Relaxed point defects in NaLi2Ge3SeS5 (P-1)

Each is one defect in a periodic cell, named by the atoms that it adds and removes. Nearby atoms may have rearranged, and its site needn't be the most stable one. Unless it was free, the lattice is the bulk crystal's, which may come from another functional.

Ge in place of one S atom (Ge19Li12Na6S29Se6, charge +1, atomic moments summing to 0.6 μB), relaxed in r2SCAN:
72
Lattice="-0.5751 -5.5707 -10.0083 -9.9842 -8.0156 0.0146 -10.2679 8.2792 0.0029" pbc="T T T"
Na -14.022 -5.457 -9.98
Na -0.63 -5.505 -9.933
S -9.559 -7.372 -9.062
Ge -3.675 -3.65 -9.104
Ge -17.181 -3.376 -9.054
Se -14.954 -2.878 -9.07
S -13.232 0.703 -9.055
Ge -10.591 -3.651 -8.975
Se -8.375 -2.991 -9
S -16.497 -7.233 -8.882
Li -13.118 -8.704 -8.412
Se -11.389 -10.689 -8.204
Ge -4.136 -5.864 -8.09
Ge -10.823 -5.845 -7.976
Ge -17.665 -5.504 -7.959
Li -15.85 -0.541 -7.982
Li -9.004 -0.656 -7.937
S -6.201 -6.373 -7.651
S -7.886 -10.177 -7.64
S -5.031 -2.561 -7.572
S -9.72 1.844 -7.568
S -12.856 -6.465 -7.534
S -11.742 -2.395 -7.479
Li -11.128 3.622 -6.679
Li -7.349 -3.809 -6.642
Li -14.222 -3.389 -6.561
Ge -10.621 -9.603 -6.06
S -3.084 -5.497 -6.081
S -9.764 -5.276 -6.02
S -16.707 -4.947 -5.952
Ge -17.904 -3.037 -5.706
Ge -4.275 -3.568 -5.628
Ge -11.106 -3.47 -5.567
S -8.005 -1.289 -5.614
S -14.803 -1.119 -5.525
Na -5.393 -6.773 -5.027
Na -8.777 1.319 -5.009
Na -12.087 -6.628 -4.938
S -9.981 4.776 -4.855
S -12.899 -4.015 -4.454
Ge -2.738 -2.017 -4.53
S -6.025 -4.12 -4.447
Ge -9.705 -1.874 -4.402
Ge -16.509 -1.661 -4.304
S -4.211 -0.298 -4.067
S -11.094 -0.105 -3.92
S -17.906 0.074 -3.803
Li -6.541 -1.835 -3.457
Li -13.423 -1.553 -3.361
Li -20.235 -1.28 -2.859
S -2.224 -3.065 -2.528
S -8.988 -2.916 -2.506
S -11.15 -7.174 -2.357
S -15.841 -2.767 -2.418
S -14.662 1.033 -2.418
S -7.966 1.06 -2.443
Li -12.217 -4.78 -2.184
Li -5.012 -4.789 -2.168
Ge -3.267 0.255 -2.053
Ge -9.991 0.432 -1.979
Ge -16.719 0.6 -1.923
Li -8.229 3.273 -1.432
S -4.426 1.956 -1.169
S -7.55 -5.96 -0.966
Se -5.689 -2.585 -0.97
Ge -3.501 -1.917 -1.029
Ge -10.192 -1.77 -0.972
Se -12.394 -2.511 -0.932
Ge -17.031 -1.566 -0.878
S -11.163 2.063 -0.929
Se -9.202 5.65 -0.818
Na -6.727 0.052 -0.083

Ge in place of one S atom (Ge19Li12Na6S29Se6, charge -1, atomic moments summing to 0.4 μB), relaxed in r2SCAN:
72
Lattice="-0.5751 -5.5707 -10.0083 -9.9842 -8.0156 0.0146 -10.2679 8.2792 0.0029" pbc="T T T"
Na -10.881 2.65 -9.993
Na -14.231 -5.573 -9.911
Na -7.453 -5.511 -9.939
Ge -10.654 -3.375 -9.125
Se -15.097 -2.848 -9.082
Se -11.59 -11.023 -9.049
S -16.495 -7.386 -9.001
S -9.785 -7.328 -9.003
Ge -3.803 -3.664 -9.029
Ge -17.295 -3.502 -9.023
Se -8.362 -2.893 -9.014
S -13.216 0.747 -9.033
Li -12.112 -8.54 -8.16
Ge -4.097 -5.846 -8.016
Ge -17.625 -5.685 -8.007
Ge -10.88 -5.559 -8.045
Li -15.63 -0.545 -7.914
Li -9.011 -0.675 -7.843
S -6.123 -6.439 -7.567
S -9.687 1.784 -7.589
S -12.921 -6.17 -7.528
S -5.051 -2.506 -7.524
S -18.51 -2.312 -7.509
S -11.724 -2.322 -7.354
Li -14.003 -3.669 -6.652
Li -0.718 -3.732 -6.619
Li -7.509 -3.639 -6.59
S -2.982 -5.297 -6.076
S -16.502 -5.169 -6.079
S -9.71 -5.21 -6.078
S -11.236 -9.364 -5.608
Ge -4.382 -3.535 -5.595
Ge -17.861 -3.392 -5.597
S -7.954 -1.267 -5.552
Ge -11.034 -3.455 -5.514
S -14.718 -1.235 -5.537
Na -11.959 -6.697 -5.01
Na -8.813 1.37 -4.979
Na -15.502 1.461 -4.974
Ge -3.001 -1.893 -4.463
S -6.078 -4.156 -4.402
Ge -9.676 -1.856 -4.353
Ge -16.472 -1.808 -4.405
S -9.584 4.041 -4.415
S -12.756 -4.065 -4.324
S -11.095 -0.139 -3.973
S -4.337 -0.103 -3.95
S -17.84 -0.029 -3.938
Li -20.177 -1.608 -3.391
Li -13.314 -1.712 -3.349
Li -6.726 -1.59 -3.284
S -2.351 -2.987 -2.55
S -15.879 -2.891 -2.466
S -11.129 -7.152 -2.402
S -9.055 -2.859 -2.412
S -7.947 0.91 -2.411
S -14.688 1.004 -2.371
Li -5.113 -4.822 -2.013
Li -11.703 -4.676 -2.015
Ge -3.214 0.37 -2.01
Ge -16.752 0.488 -1.984
Ge -10.119 0.672 -2.007
Li -8.273 3.344 -1.992
Ge -11.535 2.503 -1.102
S -7.595 -6.072 -0.995
Ge -3.539 -1.811 -0.999
Ge -17.091 -1.684 -0.956
Ge -10.315 -1.559 -1.003
S -4.362 2.042 -0.994
Se -9.281 5.619 -0.96
Se -5.724 -2.491 -0.938
Se -12.462 -2.434 -0.886

Se in place of one Na atom (Ge18Li12Na5S30Se7, charge +1), relaxed in r2SCAN:
72
Lattice="-0.5751 -5.5707 -10.0083 -9.9842 -8.0156 0.0146 -10.2679 8.2792 0.0029" pbc="T T T"
Na -14.092 -5.425 -9.973
Se -11.354 -11.205 -9.164
Se -8.392 -2.782 -9.177
Ge -3.632 -3.776 -9.072
Ge -17.3 -3.356 -9.086
S -9.682 -7.403 -8.974
S -16.69 -7.335 -8.951
Ge -10.563 -3.538 -9.025
Se -15.08 -2.83 -9.025
S -13.45 0.458 -8.86
Ge -17.734 -5.525 -8.089
Ge -4.075 -5.922 -8.011
Ge -10.829 -5.714 -7.992
Li -9.076 -0.567 -7.964
Li -12.491 -8.611 -7.919
Li -15.721 -0.515 -7.919
S -9.887 2.04 -7.715
S -6.164 -6.272 -7.588
S -4.721 -2.423 -7.617
S -12.896 -6.181 -7.519
S -11.758 -2.378 -7.464
S -18.504 -2.203 -7.52
Li -0.665 -3.821 -6.623
Li -14.158 -3.607 -6.614
Li -7.463 -3.598 -6.65
S -2.95 -5.344 -6.086
S -9.694 -5.182 -6.07
S -16.66 -5.148 -6.121
S -11.221 -9.396 -5.636
Ge -4.292 -3.544 -5.641
Ge -17.917 -3.313 -5.597
S -8.073 -1.185 -5.62
Ge -11.103 -3.455 -5.548
S -14.759 -1.236 -5.498
Na -5.28 -6.79 -5.003
Na -11.926 -6.727 -4.98
Na -8.922 1.442 -4.988
S -6.07 -4.069 -4.522
Ge -2.915 -1.989 -4.407
Ge -16.532 -1.758 -4.37
Ge -9.756 -1.822 -4.394
S -9.626 4.109 -4.38
S -12.78 -4.101 -4.323
S -4.173 -0.157 -3.877
S -11.162 -0.097 -3.872
S -17.872 0.043 -3.92
Li -6.661 -1.718 -3.406
Li -20.173 -1.49 -3.389
Li -13.444 -1.659 -3.289
S -2.327 -3.1 -2.485
S -9.101 -2.907 -2.482
S -16.067 -2.863 -2.397
S -7.966 0.929 -2.436
S -14.658 0.955 -2.416
S -10.933 -7.367 -2.282
Li -5.103 -4.795 -2.058
Li -11.749 -4.691 -2.024
Ge -10.021 0.437 -1.955
Ge -16.752 0.608 -1.991
Li -8.472 3.338 -2.031
Ge -3.094 0.217 -1.911
S -7.377 -5.77 -1.145
S -4.117 2.041 -1.056
Se -5.756 -2.466 -0.987
S -11.158 2.134 -0.97
Ge -3.533 -1.952 -0.915
Ge -10.281 -1.74 -0.915
Ge -17.187 -1.541 -0.936
Se -9.448 5.86 -0.852
Se -12.445 -2.519 -0.749
Se -9.983 -8.005 0
Na -6.739 0.137 -0.016

Se in place of one Na atom (Ge18Li12Na5S30Se7, charge +3), relaxed in r2SCAN:
72
Lattice="-0.5751 -5.5707 -10.0083 -9.9842 -8.0156 0.0146 -10.2679 8.2792 0.0029" pbc="T T T"
Na -14.092 -5.406 -9.995
Na -10.636 -13.445 -9.92
Se -8.303 -3.032 -9.256
Se -11.665 -10.869 -9.103
S -9.616 -7.341 -9.125
Ge -10.536 -3.572 -9.087
Ge -3.845 -3.624 -9.06
S -13.215 0.756 -8.972
S -16.493 -7.475 -8.948
Ge -17.438 -3.6 -8.924
Se -15.236 -3.02 -8.836
Li -9.002 -0.778 -8.152
Ge -10.846 -5.746 -8.064
Li -15.781 -0.52 -8.071
Ge -17.683 -5.833 -7.983
Ge -4.102 -5.813 -8.037
Li -12.207 -8.748 -7.732
S -12.853 -6.351 -7.58
S -6.164 -6.373 -7.627
S -11.586 -2.257 -7.56
S -5.07 -2.472 -7.536
S -18.735 -2.482 -7.438
S -9.73 1.514 -7.36
Li -7.226 -4.173 -6.936
Li -0.931 -3.672 -6.679
Li -14.053 -3.444 -6.504
S -9.643 -5.191 -6.175
S -3.028 -5.291 -6.086
S -16.745 -5.362 -5.9
Ge -10.947 -3.392 -5.688
Ge -4.381 -3.506 -5.624
S -7.832 -0.895 -5.576
S -11.132 -9.447 -5.473
Ge -18.047 -3.434 -5.511
S -14.966 -1.259 -5.535
Na -5.387 -6.814 -5.015
Na -11.941 -6.674 -4.984
Se -8.804 1.401 -5.01
S -6.175 -4.053 -4.514
S -12.651 -3.952 -4.477
Ge -9.543 -1.788 -4.486
Ge -2.95 -1.974 -4.388
S -9.781 3.677 -4.449
Ge -16.66 -1.813 -4.307
S -10.831 0.159 -4.102
S -4.305 -0.189 -3.928
S -17.957 -0.012 -3.815
Li -13.582 -1.76 -3.487
Li -6.407 -1.806 -3.336
Li -10.08 -9.303 -3.061
S -7.867 1.281 -2.654
S -8.845 -2.729 -2.56
S -2.272 -3.011 -2.473
S -11.158 -7.113 -2.374
S -15.988 -2.941 -2.441
S -14.73 1.12 -2.42
Li -5.068 -4.747 -2.256
Ge -3.233 0.335 -1.976
Ge -9.896 0.62 -2.012
Li -11.851 -4.694 -1.93
Ge -16.744 0.535 -1.93
Li -8.62 3.549 -1.812
Se -12.351 -2.193 -1.174
Ge -10.151 -1.615 -1.078
S -11.077 2.271 -1.053
Ge -3.492 -1.853 -0.951
S -4.381 2.054 -1.043
S -7.705 -6.146 -0.879
Se -5.654 -2.626 -0.89
Ge -17.048 -1.638 -0.908
Se -9.295 5.83 -0.754
Na -6.686 -0.05 -0.085

Se in place of one Na atom (Ge18Li12Na5S30Se7, charge -1), relaxed in r2SCAN:
72
Lattice="-0.5751 -5.5707 -10.0083 -9.9842 -8.0156 0.0146 -10.2679 8.2792 0.0029" pbc="T T T"
Se -11.689 -10.652 -9.452
S -9.691 -7.433 -9.068
S -16.402 -7.265 -9.075
Ge -3.805 -3.605 -9.124
Ge -17.384 -3.472 -9.055
Se -8.336 -3.025 -9.053
Se -15.136 -2.9 -9.116
Ge -10.551 -3.632 -9.041
S -13.318 0.572 -8.943
Se -10.644 -12.722 -8.69
Li -15.708 -0.478 -8.07
Ge -10.881 -5.809 -8.028
Ge -3.87 -5.797 -8.045
Ge -17.671 -5.681 -8.029
Li -8.795 -0.742 -8.009
Li -12.531 -8.818 -7.726
S -6.002 -6.198 -7.656
S -12.935 -6.344 -7.608
S -11.756 -2.422 -7.545
S -4.934 -2.447 -7.488
S -18.346 -2.111 -7.511
S -9.579 1.479 -7.48
Li -7.377 -3.87 -6.668
Li -14.239 -3.513 -6.674
Li -0.737 -3.784 -6.395
S -9.781 -5.289 -6.082
S -16.466 -5.072 -6.142
S -2.961 -5.306 -6.006
S -11.32 -9.428 -5.599
Ge -4.394 -3.6 -5.559
Ge -11.113 -3.475 -5.624
Ge -17.833 -3.311 -5.633
S -7.923 -1.356 -5.56
S -14.741 -1.157 -5.648
Na -5.267 -6.812 -5.067
Na -12.141 -6.724 -5.007
Na -8.635 1.376 -4.971
S -12.852 -4.016 -4.452
S -6.12 -4.218 -4.407
Ge -3.025 -1.999 -4.376
Ge -9.702 -1.884 -4.449
Ge -16.456 -1.735 -4.442
S -9.536 4.065 -4.444
S -11.041 -0.08 -3.984
S -17.831 0.035 -3.96
S -4.404 -0.256 -3.877
Li -6.62 -1.876 -3.379
Li -13.442 -1.511 -3.404
Li -9.969 -9.602 -3.132
S -11.202 -7.134 -2.475
S -9.118 -2.965 -2.512
S -2.288 -3.015 -2.471
S -15.793 -2.777 -2.521
S -14.626 0.978 -2.492
S -7.905 0.975 -2.399
Li -11.756 -4.688 -2.169
Li -8.548 3.436 -2.084
Ge -3.224 0.318 -1.974
Ge -9.963 0.433 -2.025
Ge -16.709 0.552 -2.023
Li -5.114 -4.923 -1.884
S -7.446 -5.908 -1.127
Se -12.507 -2.368 -1.011
Ge -10.302 -1.735 -1.006
Ge -17.058 -1.62 -0.997
S -4.498 1.942 -1.013
S -11.112 2.107 -1.007
Se -5.715 -2.548 -0.935
Ge -3.52 -1.859 -0.932
Se -9.212 5.646 -0.9
Na -6.72 0.02 -0.026
Na -13.554 0.146 -0.01

Se in place of one Na atom (Ge18Li12Na5S30Se7, charge -3), loosely relaxed in r2SCAN:
72
Lattice="-0.5751 -5.5707 -10.0083 -9.9842 -8.0156 0.0146 -10.2679 8.2792 0.0029" pbc="T T T"
Na -14.079 -5.394 -9.99
Se -11.288 -10.184 -9.758
S -16.435 -7.307 -9.065
S -9.53 -7.211 -9.115
Ge -17.385 -3.515 -9.064
Se -15.16 -2.908 -9.093
Se -10.937 -12.428 -9.011
Ge -10.551 -3.546 -8.985
Ge -3.4 -3.525 -9.008
Se -8.343 -2.929 -8.991
S -13.493 0.398 -8.83
Ge -4.346 -5.844 -8.179
Li -15.855 -0.453 -8.126
Ge -17.713 -5.714 -8.034
Ge -10.822 -5.741 -8.008
Li -8.595 -0.712 -7.8
Li -12.677 -8.943 -7.729
S -12.861 -6.384 -7.629
S -6.414 -6.401 -7.465
S -11.789 -2.386 -7.474
S -18.439 -2.196 -7.548
S -9.607 1.465 -7.48
S -5.2 -2.317 -7.136
Li -14.206 -3.5 -6.658
Li -7.308 -3.975 -6.64
Li -0.947 -3.993 -6.489
S -16.482 -5.086 -6.16
S -3.175 -5.365 -6.122
S -9.768 -5.232 -6.039
S -11.371 -9.577 -5.673
Ge -17.885 -3.345 -5.656
Ge -11.116 -3.44 -5.554
S -14.779 -1.205 -5.634
Ge -4.501 -3.616 -5.516
S -7.902 -1.345 -5.492
Na -12.15 -6.802 -5.031
Na -15.538 1.442 -5.041
Na -8.61 1.36 -4.973
S -9.604 4.006 -4.511
S -12.86 -4.044 -4.422
Ge -16.494 -1.781 -4.435
Ge -9.704 -1.813 -4.404
S -6.159 -4.3 -4.254
Ge -3.024 -2.134 -4.349
S -11.032 0.017 -3.963
S -17.824 0.013 -3.95
S -4.314 -0.338 -3.848
Li -6.538 -1.934 -3.387
Li -13.443 -1.447 -3.415
Li -10.037 -9.524 -3.178
S -11.052 -7.239 -2.606
S -15.813 -2.808 -2.51
S -9.024 -2.84 -2.493
S -14.607 0.951 -2.468
S -7.89 1.144 -2.38
S -12.493 5.177 -2.432
Li -11.969 -4.837 -2.051
Li -8.688 3.496 -2.149
Ge -3.069 0.265 -1.964
Ge -16.692 0.526 -2.017
Ge -9.927 0.516 -2.004
Li -5.172 -4.871 -1.947
S -4.128 2.02 -1.164
S -7.443 -5.94 -1.128
Se -12.449 -2.237 -1.061
Ge -10.229 -1.653 -0.994
Ge -17.08 -1.641 -0.997
S -11.115 2.159 -0.959
Se -9.256 5.697 -0.965
Se -5.672 -2.463 -0.944
Ge -3.416 -1.902 -0.882
Na -6.57 0.188 -0.027

Se in place of one Na atom (Ge18Li12Na5S30Se7, charge +2, atomic moments summing to 0.7 μB), relaxed in r2SCAN:
72
Lattice="-0.5751 -5.5707 -10.0083 -9.9842 -8.0156 0.0146 -10.2679 8.2792 0.0029" pbc="T T T"
Na -10.574 -13.5 -9.912
Se -8.358 -2.993 -9.204
Se -11.603 -10.94 -9.065
Ge -10.575 -3.611 -9.053
Ge -3.805 -3.629 -9.058
S -16.38 -7.364 -9.015
S -9.641 -7.422 -9.042
Ge -17.348 -3.474 -9.028
Se -15.148 -2.824 -9.023
S -13.258 0.737 -8.974
Li -9 -0.691 -8.092
Ge -10.85 -5.787 -8.024
Ge -4.105 -5.808 -8.035
Ge -17.468 -5.674 -8.005
Li -15.772 -0.48 -8.001
Li -12.171 -8.749 -7.794
S -12.876 -6.369 -7.579
S -6.177 -6.335 -7.629
S -5.04 -2.464 -7.548
S -18.583 -2.348 -7.491
S -11.68 -2.349 -7.527
S -9.518 1.696 -7.39
Li -7.275 -4.138 -6.901
Li -0.774 -3.693 -6.618
Li -14.179 -3.451 -6.561
S -3.024 -5.295 -6.083
S -9.693 -5.237 -6.117
S -16.343 -5.041 -6.115
Ge -11.051 -3.47 -5.637
Ge -4.376 -3.506 -5.629
Ge -17.828 -3.374 -5.608
S -11.146 -9.445 -5.475
S -14.824 -1.163 -5.548
S -8.071 -0.965 -5.514
Na -5.341 -6.771 -5.017
Na -11.989 -6.721 -4.982
Se -8.81 1.403 -5.009
S -12.777 -4.046 -4.458
S -6.168 -4.049 -4.517
S -9.544 3.757 -4.503
Ge -2.959 -1.973 -4.387
Ge -9.763 -1.846 -4.384
Ge -16.542 -1.743 -4.359
S -11.245 -0.173 -3.878
S -4.312 -0.184 -3.931
S -17.899 0.024 -3.876
Li -6.565 -1.785 -3.397
Li -13.424 -1.749 -3.439
Li -10.039 -9.347 -3.097
S -8.083 1.104 -2.626
S -2.301 -3.018 -2.466
S -15.896 -2.856 -2.472
S -8.998 -2.867 -2.502
S -11.144 -7.152 -2.371
S -14.711 1.148 -2.421
Li -5.121 -4.742 -2.198
Li -11.841 -4.736 -1.999
Ge -3.23 0.328 -1.978
Ge -10.113 0.459 -1.991
Ge -16.738 0.573 -1.971
Li -8.642 3.471 -1.887
S -7.678 -6.073 -0.954
Se -12.436 -2.386 -0.98
Ge -3.533 -1.851 -0.956
Ge -10.236 -1.74 -0.968
S -4.344 2.066 -1.04
S -11.195 2.157 -0.984
Se -5.72 -2.552 -0.932
Ge -17.008 -1.603 -0.942
Se -9.242 5.796 -0.809
Na -6.747 0.009 -0.089
Na -13.505 0.178 0.005

Se in place of one Na atom (Ge18Li12Na5S30Se7, charge -2, atomic moments summing to 0.7 μB), relaxed in r2SCAN:
72
Lattice="-0.5751 -5.5707 -10.0083 -9.9842 -8.0156 0.0146 -10.2679 8.2792 0.0029" pbc="T T T"
Na -14.078 -5.356 -9.983
Se -11.626 -10.107 -9.684
S -9.56 -7.272 -9.136
Ge -3.539 -3.657 -9.084
Ge -17.352 -3.502 -9.057
Se -15.139 -2.861 -9.09
S -16.425 -7.322 -9.049
Ge -10.525 -3.573 -9.017
Se -8.316 -2.948 -9.023
Se -11.067 -12.337 -8.899
S -13.468 0.474 -8.843
Ge -4.267 -5.875 -8.054
Li -15.822 -0.472 -8.095
Ge -10.823 -5.766 -8.031
Ge -17.663 -5.696 -8.03
Li -8.706 -0.678 -7.883
Li -12.655 -8.909 -7.59
S -12.862 -6.382 -7.624
S -6.363 -6.359 -7.508
S -11.759 -2.392 -7.515
S -18.456 -2.239 -7.528
S -9.604 1.566 -7.511
S -4.85 -2.444 -7.306
Li -7.328 -3.912 -6.66
Li -14.224 -3.485 -6.643
Li -11.111 4.308 -6.403
S -9.763 -5.25 -6.062
S -16.451 -5.079 -6.145
S -3.118 -5.484 -6.028
S -11.273 -9.54 -5.593
Ge -17.881 -3.366 -5.627
Ge -11.105 -3.448 -5.594
S -7.885 -1.349 -5.568
S -14.817 -1.171 -5.635
Ge -4.363 -3.672 -5.491
Na -12.1 -6.768 -5.02
Na -5.374 -6.835 -5.015
Na -8.597 1.352 -5.009
S -12.862 -4.02 -4.46
Ge -9.673 -1.841 -4.45
S -9.575 3.968 -4.458
Ge -16.517 -1.773 -4.42
S -6.124 -4.23 -4.329
Ge -2.947 -2.127 -4.325
S -10.985 -0.006 -4.015
S -4.312 -0.366 -3.892
S -17.874 0.005 -3.918
Li -6.562 -1.887 -3.388
Li -13.467 -1.408 -3.448
Li -9.994 -9.461 -3.092
S -11.118 -7.175 -2.532
S -9.029 -2.88 -2.528
S -15.809 -2.798 -2.505
S -14.653 0.977 -2.461
S -7.848 1.085 -2.418
S -12.483 5.186 -2.392
Li -12.067 -4.772 -2.105
Li -8.606 3.473 -2.132
Li -5.188 -4.879 -1.954
Ge -3.138 0.256 -1.988
Ge -16.728 0.522 -1.991
Ge -9.896 0.502 -2.048
S -4.298 1.949 -1.153
S -7.483 -5.949 -1.093
Se -12.465 -2.187 -1.106
Ge -17.077 -1.652 -0.974
Ge -10.226 -1.659 -1.041
S -11.076 2.145 -0.996
Se -5.695 -2.499 -0.944
Ge -3.46 -1.899 -0.895
Se -9.248 5.666 -0.93
Na -6.65 0.116 -0.043

Se in place of one Li atom (Ge18Li11Na6S30Se7, charge +1), relaxed in r2SCAN:
72
Lattice="-0.5751 -5.5707 -10.0083 -9.9842 -8.0156 0.0146 -10.2679 8.2792 0.0029" pbc="T T T"
Na -14.044 -5.383 -9.971
S -9.341 -7.193 -9.053
Ge -3.956 -3.801 -9.056
Se -15.081 -2.817 -9.073
Se -8.344 -2.829 -9.063
S -13.195 0.698 -9.091
Se -11.713 -11.088 -9.046
S -16.46 -7.347 -8.961
Ge -17.279 -3.471 -9.029
Ge -10.526 -3.496 -9.001
Se -12.283 -8.722 -8.177
Ge -4.143 -5.98 -8.039
Ge -10.64 -5.676 -7.993
Ge -17.604 -5.632 -7.996
Li -15.865 -0.603 -7.942
Li -8.986 -0.555 -7.941
S -6.186 -6.51 -7.606
S -12.712 -6.308 -7.573
S -5.204 -2.676 -7.558
S -9.692 1.888 -7.588
S -11.769 -2.373 -7.455
S -18.501 -2.267 -7.528
Li -0.671 -3.913 -6.65
Li -7.495 -3.648 -6.62
Li -14.257 -3.433 -6.564
S -3.026 -5.387 -6.12
S -9.66 -5.156 -6.003
S -16.514 -5.104 -6.049
S -11.305 -9.385 -5.764
Ge -4.41 -3.618 -5.644
Ge -17.891 -3.335 -5.595
S -14.801 -1.173 -5.597
S -7.983 -1.196 -5.573
Ge -11.074 -3.405 -5.54
Na -5.329 -6.811 -5.004
Na -11.94 -6.695 -4.968
Na -8.85 1.449 -5.007
Ge -3.022 -1.96 -4.525
S -6.101 -4.178 -4.409
Ge -16.512 -1.764 -4.385
Ge -9.689 -1.8 -4.387
S -9.647 4.133 -4.432
S -12.782 -3.985 -4.324
S -4.321 -0.153 -4.012
S -11.122 -0.092 -3.851
S -17.871 -0.001 -3.881
Li -13.534 -1.521 -3.497
Li -6.585 -1.77 -3.429
Li -20.106 -1.583 -3.241
S -2.274 -2.991 -2.617
S -9.005 -2.891 -2.486
S -15.799 -2.817 -2.472
S -11.133 -7.154 -2.401
S -14.654 0.987 -2.42
S -7.936 1.084 -2.447
Li -5.089 -4.833 -2.064
Ge -3.221 0.319 -2.051
Li -8.551 3.456 -2.082
Li -11.723 -4.738 -2.045
Ge -16.721 0.513 -1.963
Ge -9.961 0.516 -1.973
Ge -3.504 -1.862 -1.052
S -4.402 1.999 -1.062
S -7.568 -6.045 -0.999
Se -5.695 -2.506 -1.003
Ge -17.02 -1.653 -0.931
Ge -10.032 -1.65 -0.909
S -11.166 2.121 -0.927
Se -9.221 5.659 -0.894
Se -12.22 -2.495 -0.598
Na -6.667 0.173 -0.057
Na -10.283 8.182 -0.022

Se in place of one Li atom (Ge18Li11Na6S30Se7, charge +3), relaxed in r2SCAN:
72
Lattice="-0.5751 -5.5707 -10.0083 -9.9842 -8.0156 0.0146 -10.2679 8.2792 0.0029" pbc="T T T"
Na -7.39 -5.622 -9.954
Se -11.459 -10.958 -9.123
Ge -3.764 -3.644 -9.115
Se -8.289 -3.003 -9.082
S -13.129 0.772 -9.105
S -9.645 -7.448 -8.99
Ge -10.522 -3.614 -9.029
Ge -17.388 -3.453 -9.01
Se -15.229 -2.761 -8.924
S -16.774 -7.407 -8.786
Li -12.613 -8.633 -8.118
Ge -3.981 -5.831 -8.11
Ge -10.832 -5.778 -8.013
Li -9.024 -0.816 -7.992
Ge -17.729 -5.573 -7.919
Li -15.444 -0.429 -7.873
S -5.983 -6.371 -7.572
S -12.914 -6.24 -7.603
S -4.872 -2.357 -7.637
S -11.701 -2.36 -7.547
S -9.933 2.181 -7.546
S -18.69 -2.326 -7.377
Se -0.612 -3.751 -6.821
Li -14.204 -3.644 -6.563
Li -7.581 -3.594 -6.573
S -2.846 -5.17 -6.167
S -9.735 -5.223 -6.075
S -16.623 -5.177 -5.98
S -11.259 -9.485 -5.797
Ge -4.38 -3.468 -5.691
Ge -11.112 -3.449 -5.621
S -8.078 -1.2 -5.623
S -14.751 -1.192 -5.461
Ge -17.853 -3.355 -5.421
Na -12.014 -6.647 -5.061
Na -8.961 1.398 -4.941
Na -15.604 1.465 -4.931
S -6.086 -4.115 -4.56
S -12.84 -4.049 -4.44
Ge -2.983 -1.964 -4.449
Ge -9.766 -1.852 -4.412
S -9.73 4.13 -4.419
Ge -16.463 -1.737 -4.266
S -4.219 -0.117 -4.033
S -11.168 -0.131 -3.866
S -17.882 -0.01 -3.829
Li -6.748 -1.534 -3.354
Li -13.354 -1.761 -3.334
Li -20.185 -1.461 -3.21
S -2.247 -2.98 -2.573
S -11.037 -7.146 -2.525
S -9.071 -2.951 -2.517
Li -11.609 -4.621 -2.355
S -15.847 -2.82 -2.354
S -7.933 0.887 -2.429
S -14.745 1.109 -2.324
Li -5.159 -4.768 -2.1
Ge -3.118 0.377 -2.075
Ge -9.997 0.391 -1.966
Ge -16.778 0.539 -1.889
Li -8.374 3.197 -1.566
Ge -3.489 -1.795 -1.06
S -4.207 2.114 -1.096
Se -5.666 -2.474 -1.018
S -11.085 2.122 -0.985
S -7.687 -6.026 -0.942
Ge -10.241 -1.791 -0.936
Ge -17.127 -1.646 -0.869
Se -9.299 5.606 -0.864
Se -12.399 -2.608 -0.83
Na -9.976 -8.058 -0.148
Na -13.417 0.221 -0.024

Se in place of one Li atom (Ge18Li11Na6S30Se7, charge -1), relaxed in r2SCAN:
72
Lattice="-0.5751 -5.5707 -10.0083 -9.9842 -8.0156 0.0146 -10.2679 8.2792 0.0029" pbc="T T T"
Na -7.453 -5.587 -9.942
Na -10.941 2.549 -9.872
Se -11.8 -11.079 -9.345
Se -15.005 -2.777 -9.171
S -16.293 -7.391 -9.07
Ge -4.014 -3.765 -9.084
Ge -17.172 -3.53 -9.088
S -9.727 -7.362 -9.023
Ge -10.523 -3.563 -9.001
Se -8.316 -2.966 -9.003
S -13.383 0.681 -8.948
Li -12.853 -8.46 -8.339
Ge -17.452 -5.711 -8.052
Ge -4.249 -5.908 -7.967
Ge -10.89 -5.724 -7.975
Li -8.824 -0.674 -7.899
Li -16.043 -0.624 -7.938
S -12.985 -6.116 -7.555
S -18.326 -2.31 -7.587
S -9.48 1.695 -7.609
S -6.315 -6.406 -7.5
S -5.076 -2.545 -7.5
S -11.716 -2.334 -7.498
Se -11.468 -10.075 -7.084
Li -14.114 -3.549 -6.73
Li -7.277 -3.851 -6.593
S -2.988 -5.433 -6.158
S -16.346 -5.134 -6.123
S -9.815 -5.246 -6.012
Ge -4.102 -3.518 -5.662
Ge -17.799 -3.412 -5.657
S -14.727 -1.145 -5.658
Ge -11.106 -3.411 -5.57
S -7.926 -1.338 -5.54
Na -5.256 -6.764 -4.988
Na -8.648 1.36 -5.022
Na -12.255 -6.6 -4.907
S -11.007 -9.027 -4.791
Ge -16.417 -1.807 -4.476
S -5.842 -4.088 -4.401
S -12.858 -3.913 -4.391
Ge -9.69 -1.843 -4.399
S -9.423 3.97 -4.384
Ge -2.869 -1.974 -4.243
S -11.03 -0.031 -3.963
S -4.452 -0.321 -3.89
S -17.798 -0.064 -3.917
Li -6.553 -1.876 -3.369
Li -13.425 -1.442 -3.404
Li -19.759 -1.872 -3.303
S -15.78 -2.895 -2.538
S -9.117 -2.933 -2.47
S -14.605 0.988 -2.461
S -7.867 0.963 -2.402
S -2.544 -3.217 -2.316
S -11.428 -7.012 -2.212
Li -8.256 3.439 -2.19
Li -4.781 -4.705 -2.135
Li -11.982 -4.612 -2.007
Ge -16.664 0.474 -2.008
Ge -9.936 0.494 -2.014
Ge -3.447 0.28 -1.926
S -7.557 -6.155 -1.01
Ge -16.942 -1.701 -0.983
Ge -10.27 -1.667 -0.982
S -11.083 2.149 -0.976
Se -12.495 -2.282 -0.943
Ge -3.704 -1.912 -0.888
S -4.736 1.866 -0.945
Se -9.139 5.591 -0.885
Se -5.897 -2.592 -0.843
Na -13.408 0.292 -0.044
